Relaxed structures from a DFT study of the coincidence interface of Al(111) with Ti(0001)

They can include metastable forms and reference structures, such as a clean host or a free molecule. Learned potentials proposed many of the starting structures, and made any amorphous part.

A slab (Al52Ti48), relaxed in r2SCAN with the first 12 atoms held:
100
Lattice="9.8877 2.4466 0 -7.0626 7.3397 0 0 0 28.9257" pbc="T T F"
Ti 3.29 0.824 22.921
Ti 0.465 1.639 22.921
Ti 8.234 2.047 22.921
Ti -2.36 2.455 22.921
Ti 5.409 2.862 22.921
Ti 2.584 3.678 22.921
Ti -0.242 4.493 22.921
Ti -3.067 5.309 22.921
Ti 4.702 5.717 22.921
Ti -5.892 6.125 22.921
Ti 1.877 6.532 22.921
Ti -0.948 7.348 22.921
Al 1.642 0.416 6.818
Al -2.6 2.866 6.758
Al 0.226 2.859 6.785
Al 3.051 2.862 6.779
Al 5.884 2.864 6.758
Al 8.706 2.86 6.779
Al -4.007 5.312 6.779
Al -1.186 5.313 6.782
Al 1.639 5.305 6.782
Al 4.466 5.304 6.758
Al -2.597 7.76 6.785
Al 0.234 7.756 6.782
Al 3.059 7.755 6.785
Al -1.181 2.04 9.118
Al 4.459 2.049 9.118
Al 7.285 2.045 9.126
Al 1.642 2.056 9.15
Al -2.59 4.489 9.126
Al 0.24 4.494 9.124
Al 3.056 4.501 9.126
Al 5.879 4.493 9.112
Al -4.001 6.936 9.15
Al -1.188 6.931 9.124
Al 1.636 6.948 9.124
Al 4.472 6.946 9.118
Al 3.047 9.382 9.15
Al 0.221 1.217 11.446
Al 3.046 1.245 11.446
Al -1.174 3.622 11.41
Al 1.649 3.713 11.449
Al 4.462 3.707 11.443
Al 7.27 3.659 11.443
Al -5.405 6.125 11.446
Al -2.569 6.101 11.449
Al 0.229 6.125 11.404
Al 5.907 6.115 11.443
Al 3.098 6.16 11.41
Al -1.236 8.591 11.41
Al 1.608 8.559 11.449
Al -0.885 4.961 13.736
Al 1.794 5.742 13.736
Al -0.221 7.671 13.736
Al 1.642 0.416 13.774
Al -2.516 2.714 13.8
Al 0.449 2.716 13.817
Al 8.531 2.764 13.79
Al 5.711 2.867 13.8
Al 3.055 3.062 13.79
Al -3.836 5.208 13.79
Al 4.555 5.453 13.8
Al -2.832 7.638 13.817
Al 3.071 8.019 13.817
Ti 0.046 0.028 16.088
Ti 5.064 1.351 16.126
Ti 2.104 1.992 16.088
Ti -0.879 2.912 16.126
Ti 7.096 3.304 16.123
Ti 4.241 4.035 16.123
Ti 1.276 4.693 16.081
Ti -1.534 5.934 16.081
Ti 6.302 6.142 16.123
Ti -4.286 6.567 16.088
Ti 3.565 6.771 16.126
Ti 0.946 7.747 16.081
Ti 0.461 1.67 18.321
Ti 8.24 2.054 18.35
Ti 2.586 3.669 18.35
Ti -0.293 4.515 18.338
Ti -3.076 5.311 18.35
Ti 1.885 6.477 18.338
Ti -0.903 7.382 18.338
Ti -3.745 8.151 18.321
Ti 3.971 8.553 18.321
Ti 5.414 2.882 18.411
Ti 7.508 4.896 18.411
Ti 4.717 5.703 18.411
Ti -0.008 0.018 20.755
Ti 2.123 2.043 20.755
Ti -0.7 2.865 20.765
Ti 7.054 3.263 20.774
Ti -3.53 3.679 20.774
Ti 4.227 4.091 20.774
Ti 1.405 4.901 20.755
Ti -1.418 5.718 20.755
Ti -4.252 6.526 20.755
Ti 3.517 6.949 20.765
Ti 0.701 7.755 20.755
Ti -2.129 8.559 20.765

A slab (Al52Ti48), relaxed in r2SCAN with the first 12 atoms held:
100
Lattice="9.8877 2.4466 0 -7.0626 7.3397 0 0 0 28.9257" pbc="T T F"
Ti 3.289 0.827 22.921
Ti 0.464 1.642 22.921
Ti 8.233 2.05 22.921
Ti -2.361 2.458 22.921
Ti 5.407 2.866 22.921
Ti 2.582 3.681 22.921
Ti -0.243 4.497 22.921
Ti -3.068 5.312 22.921
Ti 4.701 5.72 22.921
Ti -5.893 6.128 22.921
Ti 1.876 6.536 22.921
Ti -0.949 7.351 22.921
Al -2.361 2.458 6.756
Al 0.462 2.458 6.762
Al 3.289 2.456 6.782
Al 6.115 2.46 6.762
Al 8.942 2.46 6.758
Al -3.773 4.903 6.762
Al -0.952 4.907 6.758
Al 1.876 4.901 6.766
Al 4.701 4.901 6.758
Al -5.185 7.353 6.782
Al -2.364 7.352 6.782
Al 0.46 7.353 6.766
Al 3.292 7.353 6.766
Al -0.949 1.641 9.115
Al 1.876 1.645 9.13
Al 4.704 1.642 9.13
Al -2.36 4.089 9.115
Al 0.476 4.079 9.101
Al 3.305 4.096 9.119
Al 6.113 4.09 9.115
Al -3.776 6.534 9.13
Al -0.951 6.518 9.119
Al 1.876 6.536 9.099
Al 4.704 6.551 9.101
Al 0.449 8.976 9.101
Al 3.274 8.993 9.119
Al 0.442 0.833 11.448
Al 3.289 0.827 11.432
Al -0.938 3.249 11.432
Al 1.913 3.273 11.424
Al 4.717 3.289 11.448
Al 7.499 3.277 11.432
Al -2.356 5.698 11.448
Al 0.479 5.667 11.379
Al 6.13 5.742 11.432
Al -5.205 5.752 11.424
Al 3.327 5.76 11.379
Al -0.968 8.135 11.424
Al 1.823 8.18 11.379
Al 2.252 4.93 13.712
Al 0.298 7.013 13.712
Al 3.079 7.664 13.712
Al 6.042 2.324 13.793
Al 3.418 2.435 13.794
Al -2.361 2.458 13.783
Al 0.615 2.463 13.793
Al 8.681 2.499 13.789
Al -0.856 4.661 13.789
Al -3.854 5.033 13.793
Al 4.866 5.107 13.789
Al -2.446 7.25 13.794
Al -5.231 7.475 13.794
Ti 4.919 1.302 16.121
Ti 2.062 2.001 16.121
Ti -0.783 2.871 16.106
Ti 7.095 3.331 16.106
Ti 4.131 3.994 16.091
Ti 1.171 4.907 16.1
Ti -1.452 5.853 16.091
Ti 6.379 6.065 16.106
Ti -4.177 6.517 16.121
Ti 3.639 6.739 16.1
Ti -6.938 7.313 16.091
Ti 0.818 7.96 16.1
Ti 2.561 3.705 18.326
Ti 1.876 6.536 18.298
Ti -0.918 7.358 18.326
Ti 3.986 8.544 18.326
Ti 3.289 0.827 18.351
Ti 0.454 1.646 18.363
Ti 8.25 2.093 18.381
Ti -2.361 2.458 18.422
Ti 5.415 2.872 18.363
Ti -0.289 4.49 18.381
Ti -3.066 5.302 18.363
Ti 4.73 5.683 18.381
Ti -0.003 0.015 20.76
Ti 4.944 1.225 20.761
Ti 2.117 2.061 20.761
Ti -0.711 2.86 20.773
Ti 7.049 3.274 20.773
Ti -3.535 3.686 20.773
Ti 4.231 4.084 20.76
Ti 1.41 4.909 20.756
Ti -1.424 5.722 20.76
Ti -4.257 6.534 20.761
Ti 3.518 6.945 20.756
Ti 0.701 7.753 20.756

A slab (Al53Ti48), relaxed in r2SCAN with the first 12 atoms held:
101
Lattice="9.8877 2.4466 0 -7.0626 7.3397 0 0 0 28.9257" pbc="T T F"
Ti 3.285 0.826 22.921
Ti 0.46 1.641 22.921
Ti 8.229 2.049 22.921
Ti -2.365 2.457 22.921
Ti 5.404 2.865 22.921
Ti 2.579 3.68 22.921
Ti -0.246 4.496 22.921
Ti -3.072 5.311 22.921
Ti 4.697 5.719 22.921
Ti -5.897 6.127 22.921
Ti 1.872 6.534 22.921
Ti -0.953 7.35 22.921
Al 1.126 0.479 6.688
Al -0.283 2.942 6.681
Al 2.546 2.929 6.698
Al 5.374 2.919 6.693
Al 8.192 2.928 6.689
Al -4.522 5.379 6.694
Al -1.683 5.387 6.684
Al 1.15 5.37 6.714
Al 3.958 5.358 6.714
Al 6.776 5.378 6.679
Al -3.087 7.833 6.696
Al -0.261 7.818 6.714
Al 2.543 7.802 6.716
Al -1.683 2.129 9.006
Al 1.145 2.132 9.017
Al 3.971 2.131 9.045
Al -3.086 4.565 9.006
Al -0.26 4.588 9.03
Al -4.494 7.01 9.011
Al 2.562 9.45 9.029
Al 6.798 2.116 9.06
Al 2.553 4.563 9.088
Al 5.376 4.555 9.058
Al -1.663 7.002 9.05
Al 1.128 7.005 9.098
Al 3.961 6.993 9.056
Al -0.295 1.276 11.274
Al 2.546 1.311 11.308
Al -1.677 3.779 11.279
Al 6.809 3.767 11.349
Al -5.888 6.191 11.302
Al -3.115 6.174 11.304
Al 5.381 6.16 11.343
Al -1.711 8.645 11.333
Al 1.075 3.726 11.354
Al 2.534 6.186 11.395
Al 1.144 8.63 11.41
Al 3.946 3.741 11.506
Al -0.315 6.216 11.524
Al 3.826 1.846 13.719
Al 8.328 2.838 13.725
Al -2.426 2.925 13.747
Al -5.149 7.508 13.729
Al 0.275 2.143 13.775
Al 2.168 3.816 13.836
Al -4.286 5.016 13.754
Al 3.992 5.58 13.76
Al 2.918 8.17 13.76
Al -0.473 8.303 13.752
Al 5.693 3.541 13.85
Al -0.544 4.626 13.882
Al 1.296 6.304 13.898
Al -2.396 6.655 13.912
Ti 0.082 0.107 15.96
Ti 2.094 2.002 15.99
Ti 4.104 3.961 16.025
Ti 6.194 5.997 16.043
Ti -0.802 2.909 16.144
Ti -4.195 6.526 16.099
Ti 3.545 6.939 16.131
Ti 0.882 7.892 16.069
Ti -2.04 8.563 16.066
Ti 7.083 3.276 16.169
Ti 1.359 4.873 16.208
Ti -1.328 5.762 16.25
Ti 3.323 0.822 18.312
Ti 0.472 1.643 18.326
Ti -3.125 5.265 18.323
Ti 4.669 5.662 18.341
Ti -5.907 6.165 18.317
Ti 8.298 2.075 18.352
Ti -2.38 2.496 18.394
Ti 5.383 2.878 18.351
Ti 2.588 3.644 18.374
Ti 1.841 6.542 18.379
Ti -0.902 7.432 18.356
Ti -0.236 4.471 18.456
Ti 2.105 2.048 20.746
Ti -0.008 0.01 20.756
Ti 4.922 1.247 20.763
Ti -0.711 2.844 20.779
Ti 7.046 3.265 20.769
Ti -3.54 3.687 20.759
Ti 4.234 4.094 20.764
Ti 1.419 4.906 20.786
Ti -1.437 5.728 20.76
Ti -4.252 6.54 20.761
Ti 3.524 6.952 20.758
Ti 0.693 7.756 20.764

A slab (Al53Ti48), relaxed in r2SCAN with the first 12 atoms held:
101
Lattice="9.8877 2.4466 0 -7.0626 7.3397 0 0 0 28.9257" pbc="T T F"
Ti 3.285 0.826 22.921
Ti 0.46 1.641 22.921
Ti 8.229 2.049 22.921
Ti -2.365 2.457 22.921
Ti 5.404 2.865 22.921
Ti 2.579 3.68 22.921
Ti -0.246 4.496 22.921
Ti -3.072 5.311 22.921
Ti 4.697 5.719 22.921
Ti -5.897 6.127 22.921
Ti 1.872 6.534 22.921
Ti -0.953 7.35 22.921
Al 1.269 0.622 6.71
Al -0.146 3.046 6.725
Al 2.685 3.048 6.713
Al 5.513 3.059 6.693
Al 8.33 3.065 6.713
Al -4.362 5.508 6.68
Al -1.528 5.496 6.68
Al 1.286 5.485 6.691
Al 4.107 5.484 6.693
Al 6.928 5.502 6.699
Al 2.705 7.949 6.689
Al -2.947 7.955 6.682
Al -0.12 7.953 6.676
Al -2.944 4.666 9.016
Al -0.121 4.668 9.045
Al -4.374 7.119 9.015
Al -1.532 7.117 8.998
Al 1.274 7.118 9.008
Al 4.105 7.108 9.003
Al 2.678 9.581 9.046
Al -1.548 2.238 9.095
Al 1.278 2.242 9.095
Al 4.106 2.23 9.056
Al 6.929 2.242 9.055
Al 2.677 4.666 9.058
Al 5.528 4.669 9.056
Al 5.53 1.39 11.327
Al -5.791 6.276 11.274
Al -2.955 6.346 11.263
Al -0.109 6.306 11.311
Al 2.688 6.349 11.297
Al 5.54 6.319 11.329
Al 1.257 8.768 11.348
Al -0.127 1.428 11.391
Al 2.687 1.418 11.381
Al -1.531 3.925 11.371
Al 4.121 3.886 11.359
Al 1.317 3.885 11.512
Al 6.928 3.886 11.508
Al 8.459 2.927 13.744
Al 3.121 2.96 13.746
Al 5.284 4.915 13.743
Al -5.745 7.434 13.72
Al 4.725 7.395 13.728
Al -3.196 7.855 13.707
Al 5.798 2.452 13.826
Al -0.047 4.873 13.811
Al -2.629 5.384 13.772
Al -0.591 7.335 13.829
Al 2.14 7.9 13.827
Al 0.543 2.451 13.912
Al -2.062 2.924 13.86
Al 2.661 5.439 13.859
Ti 2.143 1.845 16.034
Ti 6.993 3.466 16.047
Ti -3.596 3.788 15.989
Ti -4.236 6.476 15.957
Ti 4.183 4.045 16.079
Ti 1.402 4.705 16.136
Ti 3.477 6.893 16.107
Ti -2.105 8.563 16.134
Ti 2.788 9.772 16.089
Ti -0.743 2.886 16.242
Ti -1.363 5.754 16.158
Ti 0.671 7.858 16.165
Ti 8.222 2.129 18.338
Ti 2.59 3.614 18.346
Ti -3.091 5.301 18.334
Ti 4.7 5.696 18.326
Ti 1.87 6.515 18.328
Ti -3.775 8.115 18.345
Ti 3.998 8.566 18.305
Ti 0.5 1.63 18.364
Ti 5.416 2.853 18.359
Ti -0.238 4.524 18.43
Ti 7.465 4.936 18.377
Ti -0.956 7.362 18.419
Ti -4.251 6.535 20.747
Ti -0.003 0.006 20.76
Ti 4.92 1.241 20.777
Ti 2.109 2.054 20.761
Ti -0.718 2.851 20.777
Ti 7.049 3.262 20.76
Ti -3.543 3.684 20.757
Ti 4.237 4.091 20.759
Ti 1.414 4.908 20.764
Ti -1.44 5.718 20.776
Ti 3.528 6.942 20.761
Ti 0.703 7.755 20.759

A slab (Al54Ti48), relaxed in r2SCAN with the first 12 atoms held:
102
Lattice="9.8877 2.4466 0 -7.0626 7.3397 0 0 0 28.9257" pbc="T T F"
Ti 3.292 0.825 22.921
Ti 0.467 1.641 22.921
Ti 8.236 2.048 22.921
Ti -2.358 2.456 22.921
Ti 5.411 2.864 22.921
Ti 2.585 3.68 22.921
Ti -0.24 4.495 22.921
Ti -3.065 5.311 22.921
Ti 4.704 5.718 22.921
Ti -5.89 6.126 22.921
Ti 1.879 6.534 22.921
Ti -0.946 7.349 22.921
Al 2.115 2.048 6.327
Al -0.722 2.062 6.349
Al -2.119 4.505 6.329
Al 3.545 4.498 6.349
Al 6.359 4.487 6.329
Al -3.542 6.925 6.349
Al 4.93 6.94 6.329
Al 4.968 2.041 6.384
Al 7.77 2.019 6.436
Al 0.694 4.523 6.384
Al -6.381 6.921 6.384
Al -0.688 6.96 6.436
Al 2.087 6.952 6.436
Al 0.66 1.247 8.609
Al 3.536 1.189 8.609
Al -3.535 3.68 8.551
Al 2.148 3.709 8.609
Al 7.778 3.628 8.725
Al -0.718 3.715 8.66
Al 4.975 3.668 8.66
Al -4.975 6.101 8.66
Al 3.476 6.14 8.725
Al -2.085 6.163 8.725
Al 0.704 6.155 8.831
Al -0.687 8.556 8.831
Al 2.089 8.56 8.831
Al -2.211 2.846 10.827
Al 3.506 2.767 10.803
Al 0.797 2.894 10.803
Al -3.476 5.244 10.827
Al 4.968 5.395 10.827
Al -5.022 7.824 10.803
Al 6.336 2.842 11.169
Al 9.153 2.856 11.171
Al -0.683 5.307 11.169
Al 2.12 5.335 11.171
Al -2.104 7.74 11.171
Al 3.517 7.783 11.169
Al 0.702 7.757 12.267
Al -0.692 2.841 12.906
Al 4.204 4.083 12.906
Al -4.231 6.561 12.906
Al 6.012 2.246 13.912
Al 8.475 2.847 13.916
Al -2.479 4.702 13.904
Al 6.71 4.7 13.904
Al -0.005 5.324 13.912
Al 2.451 5.927 13.916
Al 4.938 6.53 13.904
Al -1.757 7.157 13.916
Al 3.163 8.361 13.912
Al 1.069 1.02 13.959
Al 3.528 1.657 13.959
Al 1.746 3.468 13.959
Ti 0.702 7.757 15.435
Ti -0.706 2.864 15.699
Ti 4.231 4.083 15.699
Ti -4.244 6.538 15.699
Ti 7.067 3.267 16.237
Ti -3.535 3.68 16.25
Ti -1.416 5.728 16.237
Ti 3.519 6.937 16.237
Ti 4.967 1.251 16.251
Ti 2.115 2.048 16.284
Ti 1.379 4.917 16.251
Ti 2.823 9.763 16.251
Ti 1.812 6.615 18.343
Ti -0.841 7.367 18.343
Ti 1.136 9.289 18.343
Ti 0.385 1.7 18.362
Ti -2.268 2.471 18.358
Ti 5.344 2.942 18.36
Ti 2.677 3.72 18.362
Ti -0.274 4.398 18.36
Ti -3.123 5.382 18.358
Ti 4.672 5.632 18.358
Ti -5.789 6.145 18.36
Ti -3.781 8.065 18.362
Ti 4.944 1.23 20.767
Ti 2.115 2.048 20.765
Ti 9.878 2.454 20.767
Ti -0.71 2.866 20.771
Ti 7.062 3.27 20.768
Ti -3.535 3.68 20.767
Ti 4.235 4.086 20.771
Ti 1.409 4.908 20.767
Ti -1.417 5.722 20.768
Ti -4.244 6.533 20.771
Ti 3.524 6.94 20.768
Ti 0.702 7.757 20.758

A periodic cell (Al77Ti48), relaxed in r2SCAN with the first 25 atoms held:
125
Lattice="9.8877 2.4466 0 -7.0626 7.3397 0 0 0 23.1008" pbc="T T T"
Al 6.66 3.179 1.044
Al 0.835 8.118 1.044
Al -1.863 8.246 1.044
Al -0.231 0.731 1.064
Al 2.554 1.022 1.061
Al -1.805 2.965 1.061
Al 3.702 3.503 1.064
Al -0.665 5.523 1.064
Al -3.312 5.623 1.062
Al 5.112 5.745 1.062
Al 2.057 5.769 1.061
Al 3.831 8.175 1.062
Al 0.936 3.252 1.57
Ti 3.798 2.296 21.8
Ti 8.564 3.699 21.8
Ti -1.892 4.257 21.836
Ti 3.22 5.199 21.836
Ti 0.333 6.209 21.8
Ti 5.173 7.33 21.843
Ti -5.584 7.641 21.836
Ti -0.477 8.961 21.812
Ti 5.914 4.484 21.872
Ti -2.621 6.948 21.872
Ti 2.338 8.111 21.872
Ti 0.936 3.252 22.087
Al 8.02 2.422 3.362
Al 5.175 2.463 3.362
Al -1.904 4.835 3.391
Al 3.726 4.92 3.391
Al 6.57 4.866 3.359
Al -6.078 7.341 3.391
Al -3.279 7.325 3.359
Al -0.5 7.319 3.362
Al 5.173 7.33 3.382
Al 2.341 7.352 3.359
Al -0.512 2.384 3.529
Al 2.412 2.433 3.529
Al 0.907 4.94 3.529
Al 3.784 1.618 5.717
Al -3.309 4.049 5.697
Al 7.983 4.049 5.717
Al 5.154 4.079 5.677
Al -4.695 6.518 5.697
Al -1.89 6.492 5.677
Al 0.927 6.537 5.717
Al 3.748 6.53 5.697
Al -0.477 8.961 5.656
Al 2.368 8.972 5.677
Al 0.96 1.62 5.752
Al -0.49 4.047 5.752
Al 2.337 4.089 5.752
Al -0.484 0.82 8.023
Al 2.342 0.79 8.043
Al 3.752 3.24 8.023
Al -1.9 3.265 8.043
Al 6.565 3.265 7.994
Al -3.308 5.693 8.005
Al -0.462 5.698 8.023
Al 2.364 5.702 8.043
Al 5.171 5.707 8.005
Al -1.89 8.121 7.994
Al 3.768 8.144 8.005
Al 0.957 8.158 7.994
Al 0.936 3.252 8.076
Al 5.136 2.35 10.233
Al 7.941 2.512 10.233
Al -0.383 7.342 10.233
Al 3.74 4.829 10.318
Al -1.832 4.893 10.318
Al 6.489 4.878 10.31
Al -3.249 7.249 10.31
Al 5.173 7.33 10.332
Al -6.164 7.375 10.318
Al 2.391 7.417 10.31
Al 2.331 2.359 10.391
Al -0.535 2.491 10.391
Al 1.011 4.907 10.391
Al 3.338 0.955 12.702
Al 0.558 1.553 12.691
Al 5.493 2.928 12.749
Al 2.596 3.775 12.691
Al -0.348 4.429 12.691
Al 7.633 4.767 12.702
Al -3.117 5.33 12.653
Al 4.761 5.723 12.653
Al 1.723 6.481 12.702
Al -1.063 7.361 12.749
Al 3.987 8.49 12.653
Al 1.201 9.254 12.749
Ti -3.513 3.653 14.918
Ti 4.226 4.093 14.948
Ti -1.438 5.682 14.948
Ti -4.25 6.54 14.918
Ti 3.506 6.904 14.918
Ti -7.044 7.322 14.948
Ti 4.932 1.261 14.979
Ti 2.126 2.072 14.964
Ti -0.682 2.811 14.964
Ti 7.1 3.234 14.979
Ti 1.363 4.874 14.964
Ti 0.662 7.709 14.979
Ti 1.666 0.413 17.209
Ti -1.161 1.219 17.242
Ti 3.745 2.453 17.242
Ti -1.888 4.04 17.209
Ti 5.864 4.486 17.188
Ti 3.029 5.304 17.209
Ti 0.223 6.085 17.242
Ti -2.597 6.904 17.188
Ti 5.173 7.33 17.181
Ti 2.364 8.154 17.188
Ti -0.477 8.961 17.229
Ti 0.936 3.252 17.28
Ti 7.009 3.269 19.531
Ti 0.739 7.771 19.531
Ti -2.116 8.503 19.531
Ti 4.27 4.056 19.568
Ti -1.428 5.738 19.568
Ti 6.354 6.083 19.605
Ti -4.226 6.529 19.605
Ti 3.503 6.93 19.605
Ti 2.789 9.749 19.568
Ti 2.055 2.031 19.663
Ti -0.682 2.893 19.663
Ti 1.433 4.833 19.663

A periodic cell (Al76Ti48), relaxed in r2SCAN with the first 25 atoms held:
124
Lattice="9.8877 2.4466 0 -7.0626 7.3397 0 0 0 23.1008" pbc="T T T"
Al 6.662 3.179 1.044
Al 0.837 8.118 1.044
Al -1.862 8.246 1.044
Al -0.229 0.731 1.064
Al 2.556 1.022 1.061
Al -1.803 2.965 1.061
Al 3.704 3.503 1.064
Al -0.663 5.523 1.064
Al -3.31 5.623 1.062
Al 5.114 5.745 1.062
Al 2.059 5.769 1.061
Al 3.833 8.175 1.062
Al 0.937 3.252 1.57
Ti 3.799 2.296 21.8
Ti 8.565 3.699 21.8
Ti -1.891 4.257 21.836
Ti 3.222 5.199 21.836
Ti 0.335 6.209 21.8
Ti 5.175 7.33 21.843
Ti -5.582 7.641 21.836
Ti -0.475 8.961 21.812
Ti 5.916 4.485 21.872
Ti -2.619 6.948 21.872
Ti 2.34 8.111 21.872
Ti 0.937 3.252 22.087
Al 8.029 2.425 3.367
Al 5.17 2.468 3.367
Al -1.902 4.828 3.398
Al 3.722 4.924 3.398
Al 6.574 4.867 3.369
Al -6.07 7.345 3.398
Al -3.279 7.326 3.369
Al -0.5 7.31 3.367
Al 2.343 7.35 3.369
Al 5.175 7.33 3.392
Al -0.501 2.388 3.544
Al 2.405 2.439 3.544
Al 0.908 4.93 3.544
Al -0.475 8.961 5.638
Al 3.776 1.608 5.735
Al -3.314 4.058 5.729
Al 5.147 4.081 5.686
Al 7.981 4.063 5.735
Al -4.697 6.508 5.729
Al -1.885 6.484 5.686
Al 0.942 6.533 5.735
Al 3.76 6.531 5.729
Al 2.375 8.979 5.686
Al 0.952 1.617 5.799
Al -0.486 4.057 5.799
Al 2.346 4.083 5.799
Al 6.51 3.247 7.957
Al -1.844 8.081 7.957
Al 0.972 8.215 7.957
Al 2.331 0.747 8.079
Al -0.558 0.878 8.063
Al 3.741 3.145 8.063
Al -1.93 3.298 8.079
Al 0.937 3.252 8.125
Al -3.267 5.68 8.074
Al -0.372 5.734 8.063
Al 2.41 5.713 8.079
Al 5.141 5.68 8.074
Al 3.762 8.184 8.074
Al 2.15 2.11 10.433
Al -0.658 2.773 10.433
Al -3.472 3.672 10.443
Al 1.32 4.873 10.433
Al -4.285 6.564 10.443
Al 3.505 6.861 10.443
Al 4.914 1.331 10.5
Al 7.173 3.216 10.5
Al 4.303 4.146 10.46
Al -1.52 5.721 10.46
Al 0.613 7.657 10.5
Al 2.853 9.677 10.46
Al 3.297 0.818 12.678
Al 0.488 1.608 12.664
Al 5.425 2.87 12.69
Al 2.586 3.686 12.664
Al -0.262 4.464 12.664
Al 7.537 4.872 12.678
Al -3.08 5.287 12.679
Al 4.708 5.714 12.679
Al 1.865 6.513 12.678
Al -0.975 7.33 12.69
Al 4.009 8.542 12.679
Al 1.187 9.343 12.69
Ti 4.935 1.223 14.93
Ti 2.115 2.038 14.934
Ti -0.703 2.839 14.934
Ti 7.069 3.251 14.93
Ti 4.226 4.068 14.927
Ti 1.4 4.88 14.934
Ti -1.413 5.692 14.927
Ti 6.351 6.109 14.93
Ti -4.244 6.512 14.93
Ti 3.53 6.922 14.93
Ti 0.696 7.729 14.93
Ti 2.824 9.783 14.927
Ti -1.172 1.225 17.206
Ti 3.748 2.439 17.206
Ti -1.886 4.052 17.2
Ti 5.867 4.479 17.18
Ti 3.041 5.297 17.2
Ti 0.236 6.093 17.206
Ti -2.59 6.908 17.18
Ti 5.175 7.33 17.212
Ti -5.406 7.748 17.2
Ti 2.36 8.156 17.18
Ti -0.475 8.961 17.183
Ti 0.937 3.252 17.251
Ti 7.015 3.263 19.522
Ti 0.732 7.77 19.522
Ti -2.111 8.511 19.522
Ti 4.271 4.053 19.563
Ti -1.423 5.739 19.563
Ti 6.359 6.08 19.605
Ti -4.223 6.534 19.605
Ti 3.501 6.929 19.605
Ti 2.789 9.751 19.563
Ti 2.061 2.034 19.653
Ti -0.68 2.888 19.653
Ti 1.43 4.835 19.653

A periodic cell (Al76Ti48), relaxed in r2SCAN with the first 25 atoms held:
124
Lattice="9.8877 2.4466 0 -7.0626 7.3397 0 0 0 23.1008" pbc="T T T"
Al 6.66 3.179 1.044
Al 0.835 8.118 1.044
Al -1.863 8.246 1.044
Al -0.231 0.731 1.064
Al 2.555 1.023 1.061
Al -1.805 2.965 1.061
Al 3.703 3.503 1.064
Al -0.665 5.523 1.064
Al -3.311 5.623 1.062
Al 5.112 5.745 1.062
Al 2.057 5.769 1.061
Al 3.832 8.176 1.062
Al 0.936 3.252 1.57
Ti 3.798 2.296 21.8
Ti 8.564 3.699 21.8
Ti -1.892 4.257 21.836
Ti 3.22 5.199 21.836
Ti 0.333 6.209 21.8
Ti 5.173 7.33 21.843
Ti -5.583 7.641 21.836
Ti -0.477 8.961 21.812
Ti 5.915 4.485 21.872
Ti -2.621 6.948 21.872
Ti 2.339 8.111 21.872
Ti 0.936 3.252 22.087
Al 8.019 2.418 3.366
Al 5.174 2.457 3.371
Al -1.908 4.828 3.395
Al 3.725 4.917 3.395
Al 6.568 4.863 3.363
Al -6.078 7.341 3.396
Al -3.283 7.323 3.363
Al -0.506 7.314 3.365
Al 2.34 7.348 3.361
Al 5.173 7.329 3.388
Al -0.511 2.381 3.535
Al 2.41 2.431 3.535
Al 0.907 4.935 3.533
Al 3.78 1.615 5.737
Al 7.976 4.041 5.733
Al -3.313 4.052 5.716
Al 5.152 4.074 5.694
Al -4.697 6.511 5.712
Al -1.893 6.485 5.684
Al 0.923 6.524 5.726
Al 3.752 6.523 5.711
Al -0.487 8.948 5.67
Al 2.366 8.964 5.685
Al 0.965 1.605 5.774
Al -0.499 4.035 5.765
Al 2.337 4.076 5.769
Al -0.492 0.818 8.022
Al 6.552 3.236 8.005
Al -3.305 5.709 8.04
Al -0.468 5.685 8.032
Al 5.172 5.688 8.029
Al -1.89 8.091 8.015
Al 0.971 8.142 7.988
Al 3.783 8.14 8.023
Al 2.359 0.766 8.103
Al 0.928 3.24 8.079
Al 3.757 3.212 8.061
Al -1.915 3.259 8.063
Al 2.367 5.684 8.051
Al 7.933 2.481 10.222
Al -0.35 7.323 10.222
Al 5.022 2.142 10.312
Al 3.74 4.81 10.329
Al 6.445 4.775 10.329
Al -4.655 4.928 10.349
Al -1.86 4.97 10.333
Al -6.21 7.396 10.33
Al 2.417 7.395 10.308
Al 2.279 2.348 10.403
Al -0.592 2.525 10.407
Al 1.015 4.887 10.396
Al 3.33 0.93 12.583
Al 4.749 5.756 12.65
Al 4.009 8.525 12.642
Al 0.54 1.575 12.691
Al -2.275 2.366 12.712
Al 5.489 2.989 12.729
Al 2.593 3.784 12.691
Al -0.345 4.441 12.696
Al -3.116 5.32 12.668
Al 1.725 6.495 12.693
Al -1.054 7.366 12.73
Al 1.201 9.276 12.745
Ti 4.92 1.283 14.948
Ti 2.127 2.085 14.943
Ti -3.518 3.67 14.924
Ti 4.223 4.115 14.941
Ti -4.243 6.58 14.883
Ti 3.497 6.933 14.907
Ti -7.048 7.336 14.945
Ti -0.686 2.827 14.967
Ti 7.092 3.248 14.971
Ti 1.363 4.891 14.961
Ti -1.438 5.697 14.961
Ti 0.65 7.722 14.962
Ti 1.664 0.425 17.196
Ti -1.166 1.228 17.237
Ti 6.575 1.626 17.215
Ti 3.746 2.467 17.221
Ti -1.888 4.05 17.215
Ti 5.861 4.497 17.188
Ti -4.716 4.911 17.163
Ti 3.034 5.319 17.204
Ti 0.227 6.097 17.239
Ti -2.603 6.926 17.175
Ti 2.35 8.165 17.184
Ti 0.938 3.261 17.272
Ti 7.009 3.274 19.529
Ti 0.735 7.777 19.53
Ti -2.119 8.513 19.529
Ti 4.268 4.058 19.568
Ti -1.429 5.747 19.569
Ti 6.35 6.09 19.604
Ti -4.227 6.533 19.6
Ti 3.503 6.936 19.602
Ti 2.789 9.754 19.568
Ti 2.058 2.036 19.659
Ti -0.681 2.897 19.663
Ti 1.432 4.839 19.66
